Relaxed structures: P63/mmc MoS2(0001) on C2/m Zn2V2O7(110)

9 cells of MoS2(0001) on 3 of Zn2V2O7(110), with [1-100] along [1-10]; the film is strained by +3.6% and −3.6% in the plane and +0.5% along its normal. The learned potential PET-MAD placed the film on the substrate, for up to three pairs of terminations. DFT then relaxed up to 6 Å on each side of the interface, with the rest of the substrate held and the rest of the film rigid, and the same atoms of each slab alone.

The interface (36 Mo, 84 O, 72 S, 24 V and 24 Zn atoms), relaxed in r2SCAN+rVV10:
240
Lattice="-0.7805 5.263 0 -14.9029 0 0 0 0 57.6" pbc="T T F"
O -10.332 2.389 6.896
O -5.364 2.389 6.896
O -0.397 2.389 6.896
O -12.2 0.078 7.028
O -7.232 0.078 7.028
O -2.264 0.078 7.028
Zn -13.904 3.667 7.537
Zn -8.936 3.667 7.537
Zn -3.969 3.667 7.537
V -11.433 1.421 7.751
V -6.466 1.421 7.751
V -1.498 1.421 7.751
O -12.592 2.457 8.504
O -7.625 2.457 8.504
O -2.657 2.457 8.504
O -10.486 0.749 9.066
O -5.518 0.749 9.066
O -0.551 0.749 9.066
O -14.522 3.949 9.39
O -9.555 3.949 9.39
O -4.587 3.949 9.39
V -15.451 5.051 10.276
V -10.484 5.051 10.276
V -5.516 5.051 10.276
Zn -13.08 2.77 10.532
Zn -8.112 2.77 10.532
Zn -3.144 2.77 10.532
O -13.749 0.965 11.078
O -8.781 0.965 11.078
O -3.814 0.965 11.078
O -11.84 4.314 11.109
O -6.872 4.314 11.109
O -1.905 4.314 11.109
O -14.327 3.763 11.937
O -9.359 3.763 11.937
O -4.392 3.763 11.937
O -11.589 1.865 12.076
O -6.622 1.865 12.076
O -1.654 1.865 12.076
Zn -12.277 0.043 12.483
Zn -7.309 0.043 12.483
Zn -2.341 0.043 12.483
V -10.671 3.072 12.843
V -5.703 3.072 12.843
V -0.735 3.072 12.843
O -11.589 4.16 13.772
O -6.622 4.16 13.772
O -1.654 4.16 13.772
O -14.761 2.174 14.058
O -9.793 2.174 14.058
O -4.825 2.174 14.058
O -12.964 0.188 14.345
O -7.997 0.188 14.345
O -3.029 0.188 14.345
V -13.883 1.276 15.273
V -8.915 1.276 15.273
V -3.948 1.276 15.273
Zn -12.277 4.305 15.633
Zn -7.309 4.305 15.633
Zn -2.341 4.305 15.633
O -12.964 2.483 16.041
O -7.997 2.483 16.041
O -3.029 2.483 16.041
O -10.241 0.594 16.197
O -5.273 0.594 16.197
O -0.305 0.594 16.197
O -12.752 0.036 16.951
O -7.784 0.036 16.951
O -2.817 0.036 16.951
O -10.809 3.41 17.107
O -5.841 3.41 17.107
O -0.873 3.41 17.107
Zn -11.496 1.587 17.515
Zn -6.529 1.587 17.515
Zn -1.561 1.587 17.515
V -14.858 4.617 17.875
V -9.89 4.617 17.875
V -4.923 4.617 17.875
O -10.028 0.442 18.803
O -5.061 0.442 18.803
O -0.093 0.442 18.803
O -13.98 3.719 19.09
O -9.012 3.719 19.09
O -4.045 3.719 19.09
O -12.184 1.733 19.376
O -7.216 1.733 19.376
O -2.249 1.733 19.376
V -13.102 2.821 20.305
V -8.135 2.821 20.305
V -3.167 2.821 20.305
Zn -10.716 0.587 20.665
Zn -5.748 0.587 20.665
Zn -0.78 0.587 20.665
O -12.206 4.017 21.089
O -7.231 4.013 21.087
O -2.269 4.012 21.098
O -14.4 2.115 21.233
O -9.427 2.119 21.24
O -4.461 2.112 21.231
O -11.922 1.57 22.031
O -6.944 1.561 22.049
O -1.984 1.555 22.045
O -14.995 4.911 22.034
O -10.037 4.918 22.035
O -5.067 4.917 22.073
Zn -10.683 3.114 22.602
Zn -5.711 3.109 22.623
Zn -0.754 3.113 22.605
V -13.288 0.824 22.838
V -8.315 0.817 22.849
V -3.353 0.834 22.864
O -14.195 1.887 23.783
O -9.2 1.891 23.8
O -4.248 1.931 23.788
O -8.312 5.043 24.012
O -13.254 5.076 24.006
O -3.34 5.105 24.06
O -11.159 3.391 24.606
O -6.197 3.42 24.64
O -1.229 3.416 24.609
V -12.335 4.426 25.334
V -7.38 4.45 25.36
V -2.391 4.446 25.367
Zn -14.849 2.192 25.622
Zn -9.866 2.197 25.63
Zn -4.895 2.225 25.638
O -10.807 0.505 26.079
O -0.867 0.528 26.112
O -5.866 0.563 26.059
O -13.45 3.474 26.191
O -3.485 3.496 26.247
O -8.48 3.508 26.252
S -2.605 0.428 28.997
S -14.237 1.03 29.012
S -4.625 2.748 29.022
S -1.351 3.358 28.989
S -11.025 1.612 29.062
S -7.825 2.168 29.062
S -13.01 3.956 29.061
S -9.822 4.525 29.064
S -6.614 5.086 29.057
Mo -1.108 1.576 30.545
Mo -3.113 3.911 30.542
Mo -7.562 0.4 30.62
Mo -4.337 0.98 30.578
Mo -12.782 2.173 30.601
Mo -9.56 2.752 30.622
Mo -6.342 3.319 30.606
Mo -14.784 4.508 30.568
Mo -11.56 5.096 30.623
S -2.574 0.419 32.107
S -14.283 1.016 32.123
S -4.569 2.763 32.127
S -1.371 3.349 32.101
S -11.048 1.611 32.172
S -7.81 2.181 32.173
S -13.061 3.946 32.156
S -9.818 4.525 32.181
S -6.578 5.101 32.159
S -7.568 0.356 35.251
S -4.343 0.941 35.251
S -1.118 1.525 35.251
S -12.796 2.11 35.251
S -9.571 2.695 35.251
S -6.346 3.28 35.251
S -3.121 3.864 35.251
S -14.799 4.449 35.251
S -11.573 5.034 35.251
Mo -2.597 0.376 36.807
Mo -14.274 0.961 36.807
Mo -11.049 1.545 36.807
Mo -7.824 2.13 36.807
Mo -4.599 2.715 36.807
Mo -1.374 3.3 36.807
Mo -13.052 3.885 36.807
Mo -9.827 4.469 36.807
Mo -6.602 5.054 36.807
S -7.568 0.356 38.364
S -4.343 0.941 38.364
S -1.118 1.526 38.364
S -12.796 2.11 38.364
S -9.571 2.695 38.364
S -6.346 3.28 38.364
S -3.121 3.865 38.364
S -14.799 4.449 38.364
S -11.574 5.034 38.364
S -2.593 0.372 41.484
S -14.271 0.957 41.484
S -11.046 1.541 41.484
S -7.821 2.126 41.484
S -4.596 2.711 41.484
S -1.371 3.296 41.484
S -13.049 3.881 41.484
S -9.824 4.465 41.484
S -6.599 5.05 41.484
Mo -7.565 0.351 43.04
Mo -4.34 0.936 43.04
Mo -1.115 1.521 43.04
Mo -12.793 2.106 43.04
Mo -9.568 2.691 43.04
Mo -6.343 3.275 43.04
Mo -3.118 3.86 43.04
Mo -14.796 4.445 43.04
Mo -11.571 5.03 43.04
S -2.594 0.372 44.596
S -14.272 0.957 44.596
S -11.047 1.542 44.596
S -7.822 2.127 44.596
S -4.597 2.712 44.596
S -1.372 3.296 44.596
S -13.05 3.881 44.596
S -9.825 4.466 44.596
S -6.6 5.051 44.596
S -7.566 0.322 47.645
S -4.341 0.907 47.645
S -1.115 1.492 47.645
S -12.793 2.076 47.645
S -9.568 2.661 47.645
S -6.343 3.246 47.645
S -3.118 3.831 47.645
S -14.796 4.416 47.645
S -11.571 5 47.645
Mo -2.594 0.344 49.202
Mo -14.271 0.929 49.202
Mo -11.046 1.514 49.202
Mo -7.821 2.099 49.202
Mo -4.596 2.684 49.202
Mo -1.371 3.268 49.202
Mo -13.049 3.853 49.202
Mo -9.824 4.438 49.202
Mo -6.599 5.023 49.202
S -7.566 0.324 50.758
S -4.341 0.909 50.758
S -1.116 1.494 50.758
S -12.794 2.079 50.758
S -9.569 2.663 50.758
S -6.344 3.248 50.758
S -3.119 3.833 50.758
S -14.796 4.418 50.758
S -11.571 5.003 50.758

The strained slab of P63/mmc MoS2(0001) alone (36 Mo and 72 S atoms), relaxed in r2SCAN+rVV10:
108
Lattice="-0.7805 5.263 0 -14.9029 0 0 0 0 35.84" pbc="T T F"
S -2.592 0.42 7.088
S -14.269 1.005 7.087
S -11.044 1.59 7.087
S -7.819 2.175 7.087
S -4.595 2.76 7.087
S -1.369 3.344 7.088
S -13.047 3.929 7.087
S -9.822 4.514 7.087
S -6.597 5.099 7.088
Mo -7.564 0.401 8.643
Mo -4.339 0.985 8.643
Mo -1.114 1.569 8.643
Mo -12.792 2.155 8.643
Mo -9.567 2.74 8.643
Mo -6.342 3.324 8.643
Mo -3.117 3.909 8.643
Mo -14.795 4.494 8.643
Mo -11.57 5.079 8.643
S -2.592 0.422 10.199
S -14.27 1.007 10.199
S -11.045 1.592 10.199
S -7.82 2.177 10.199
S -4.595 2.761 10.199
S -1.37 3.346 10.199
S -13.048 3.931 10.199
S -9.823 4.516 10.199
S -6.598 5.101 10.199
S -7.565 0.367 13.246
S -4.34 0.952 13.246
S -1.115 1.536 13.246
S -12.793 2.121 13.246
S -9.568 2.706 13.246
S -6.343 3.291 13.246
S -3.118 3.875 13.246
S -14.796 4.46 13.246
S -11.571 5.045 13.246
Mo -2.594 0.387 14.803
Mo -14.272 0.972 14.803
Mo -11.046 1.556 14.803
Mo -7.822 2.141 14.803
Mo -4.596 2.726 14.803
Mo -1.371 3.311 14.803
Mo -13.049 3.896 14.803
Mo -9.824 4.48 14.803
Mo -6.599 5.065 14.803
S -7.565 0.367 16.359
S -4.34 0.952 16.359
S -1.115 1.537 16.359
S -12.793 2.121 16.359
S -9.568 2.706 16.359
S -6.343 3.291 16.359
S -3.118 3.876 16.359
S -14.796 4.46 16.359
S -11.571 5.045 16.359
S -2.59 0.383 19.479
S -14.268 0.968 19.479
S -11.043 1.552 19.479
S -7.818 2.137 19.479
S -4.593 2.722 19.479
S -1.368 3.307 19.479
S -13.046 3.892 19.479
S -9.821 4.476 19.479
S -6.596 5.061 19.479
Mo -7.562 0.362 21.035
Mo -4.337 0.947 21.035
Mo -1.112 1.532 21.035
Mo -12.79 2.117 21.035
Mo -9.565 2.701 21.035
Mo -6.34 3.286 21.035
Mo -3.115 3.871 21.035
Mo -14.793 4.456 21.035
Mo -11.568 5.041 21.035
S -2.591 0.383 22.591
S -14.269 0.968 22.591
S -11.044 1.553 22.591
S -7.819 2.138 22.591
S -4.594 2.723 22.591
S -1.369 3.307 22.591
S -13.047 3.892 22.591
S -9.822 4.477 22.591
S -6.597 5.062 22.591
S -7.563 0.333 25.64
S -4.338 0.918 25.64
S -1.113 1.503 25.64
S -12.791 2.087 25.64
S -9.566 2.672 25.64
S -6.34 3.257 25.64
S -3.115 3.842 25.64
S -14.793 4.427 25.64
S -11.568 5.011 25.64
Mo -2.591 0.355 27.197
Mo -14.269 0.94 27.197
Mo -11.044 1.525 27.197
Mo -7.819 2.11 27.197
Mo -4.593 2.695 27.197
Mo -1.369 3.279 27.197
Mo -13.046 3.864 27.197
Mo -9.821 4.449 27.197
Mo -6.596 5.034 27.197
S -7.563 0.335 28.753
S -4.338 0.92 28.753
S -1.113 1.505 28.753
S -12.791 2.09 28.753
S -9.566 2.675 28.753
S -6.341 3.259 28.753
S -3.116 3.844 28.753
S -14.794 4.429 28.753
S -11.569 5.014 28.753
